Relaxed point defects in LaRh6As4 (P-6m2)

Each is one defect in a periodic cell, named by the atoms that it adds and removes. Nearby atoms may have rearranged, and its site needn't be the most stable one. Unless it was free, the lattice is the bulk crystal's, which may come from another functional.

One interstitial H atom (As8HLa2Rh12), relaxed in r2SCAN with the lattice free:
23
Lattice="3.5827 6.2049 -0.0018 -3.6462 6.241 -0.182 0.1953 -0.1147 7.964" pbc="T T T"
As 0.006 4.031 -0.013
La 3.508 6.207 0.007
Rh 0.123 6.564 0.166
As -1.623 7.394 1.771
As 0.037 10.008 1.814
Rh -0.065 2.432 1.949
Rh 1.494 4.835 1.957
Rh -1.404 4.982 1.96
As 1.513 7.301 2.073
Rh -1.501 8.966 3.632
As 0.04 4.08 3.925
Rh 1.387 9.169 3.875
La 3.6 6.069 3.985
Rh 0.188 6.556 4.083
As -1.582 7.443 5.605
As 0.093 9.952 5.836
Rh -0.02 2.41 5.872
Rh -1.372 4.965 5.911
Rh 1.542 4.774 5.963
As 1.576 7.228 6.03
H -1.097 5.937 7.215
Rh -1.375 8.83 7.618
Rh 1.527 9.08 7.852
